Relaxed crystal structures

Na2Al2Si3O10·3H2O (Cc), relaxed in r2SCAN:
{"group": "Cc", "cell": {"a": 6.478, "b": 19.244, "c": 9.928, "beta": 111.26}, "sites": [["Na", "4a", 0, 0.1211, 0], ["Na", "4a", 0.176, 0.3289, 0.6725], ["Al", "4a", 0.1821, 0.2155, 0.432], ["Al", "4a", 0.2784, 0.0411, 0.6108], ["H", "4a", 0.1068, 0.459, 0.5221], ["H", "4a", 0.3129, 0.4719, 0.6573], ["H", "4a", 0.3568, 0.1368, 0.8958], ["H", "4a", 0.3217, 0.2113, 0.9424], ["H", "4a", 0.5784, 0.4875, 0.352], ["H", "4a", 0.3695, 0.5032, 0.3825], ["Si", "4a", 0.0637, 0.3302, 0.2071], ["Si", "4a", 0.3267, 0.3649, 0.9982], ["Si", "4a", 0.3644, 0.0803, 0.3315], ["O", "4a", 0.0158, 0.0778, 0.5526], ["O", "4a", 0.1228, 0.3979, 0.8605], ["O", "4a", 0.2016, 0.2974, 0.3637], ["O", "4a", 0.3205, 0.1623, 0.9692], ["O", "4a", 0.2254, 0.1503, 0.3248], ["O", "4a", 0.2449, 0.4371, 0.5824], ["O", "4a", 0.2334, 0.3404, 0.1207], ["O", "4a", 0.2661, 0.0414, 0.1783], ["O", "4a", 0.3581, 0.0288, 0.4598], ["O", "4a", 0.4617, 0.0969, 0.735], ["O", "4a", 0.365, 0.2215, 0.6121], ["O", "4a", 0.4248, 0.4727, 0.3253], ["O", "4a", 0.4096, 0.2976, 0.931]]}

Na2Al2Si3O10 (Fdd2), relaxed in r2SCAN:
{"group": "Fdd2", "cell": {"a": 17.209, "b": 18.723, "c": 6.504}, "sites": [["Na", "16b", 0.0784, 0.2182, 0], ["Al", "16b", 0.0342, 0.4043, 0.4636], ["Si", "8a", 0, 0, 0.5741], ["Si", "16b", 0.1075, 0.033, 0.2005], ["O", "16b", 0.0335, 0.4355, 0.2113], ["O", "16b", 0.0538, 0.312, 0.4665], ["O", "16b", 0.0575, 0.0917, 0.0743], ["O", "16b", 0.0739, 0.0252, 0.4348], ["O", "16b", 0.1048, 0.4569, 0.5841]]}

Na2Al2Si3O10 (C2), relaxed in r2SCAN:
{"group": "C2", "cell": {"a": 15.982, "b": 6.397, "c": 11.483, "beta": 133.71}, "sites": [["Na", "4c", 0.1179, 0, 0.3589], ["Na", "4c", 0.2487, 0.2852, 0.8611], ["Al", "4c", 0.0988, 0.5157, 0.2222], ["Al", "4c", 0.1312, 0.7627, 0.7178], ["Si", "2a", 0, 0.8999, 0], ["Si", "2b", 0, 0.1465, 0.5], ["Si", "4c", 0.0943, 0.5189, 0.4638], ["Si", "4c", 0.1264, 0.273, 0.0222], ["O", "4c", 0.0058, 0.7115, 0.3545], ["O", "4c", 0.0314, 0.2874, 0.4148], ["O", "4c", 0.0448, 0.4474, 0.8871], ["O", "4c", 0.0604, 0.0416, 0.9553], ["O", "4c", 0.1008, 0.7658, 0.1598], ["O", "4c", 0.1146, 0.0163, 0.645], ["O", "4c", 0.1537, 0.3269, 0.1828], ["O", "4c", 0.1585, 0.5526, 0.6487], ["O", "4c", 0.1778, 0.5089, 0.4299], ["O", "4c", 0.2489, 0.2535, 0.0709]]}

Na2Al2Si3O10 (C2), relaxed in r2SCAN:
{"group": "C2", "cell": {"a": 17.239, "b": 6.462, "c": 12.615, "beta": 133.02}, "sites": [["Na", "4c", 0.1583, 0, 0.4519], ["Na", "4c", 0.2027, 0.6392, 0.0653], ["Al", "4c", 0.0591, 0.139, 0.6898], ["Al", "4c", 0.1274, 0.8808, 0.194], ["Si", "2a", 0, 0.4903, 0], ["Si", "2b", 0, 0.7544, 0.5], ["Si", "4c", 0.0767, 0.1183, 0.9379], ["Si", "4c", 0.139, 0.3824, 0.5724], ["O", "4c", 0.0078, 0.8943, 0.613], ["O", "4c", 0.0433, 0.0354, 0.1908], ["O", "4c", 0.0527, 0.2978, 0.4081], ["O", "4c", 0.0727, 0.3512, 0.9867], ["O", "4c", 0.0844, 0.6269, 0.1434], ["O", "4c", 0.1056, 0.6099, 0.5857], ["O", "4c", 0.1345, 0.1357, 0.8774], ["O", "4c", 0.1419, 0.9648, 0.076], ["O", "4c", 0.1514, 0.2189, 0.6812], ["O", "4c", 0.2459, 0.8931, 0.3785]]}
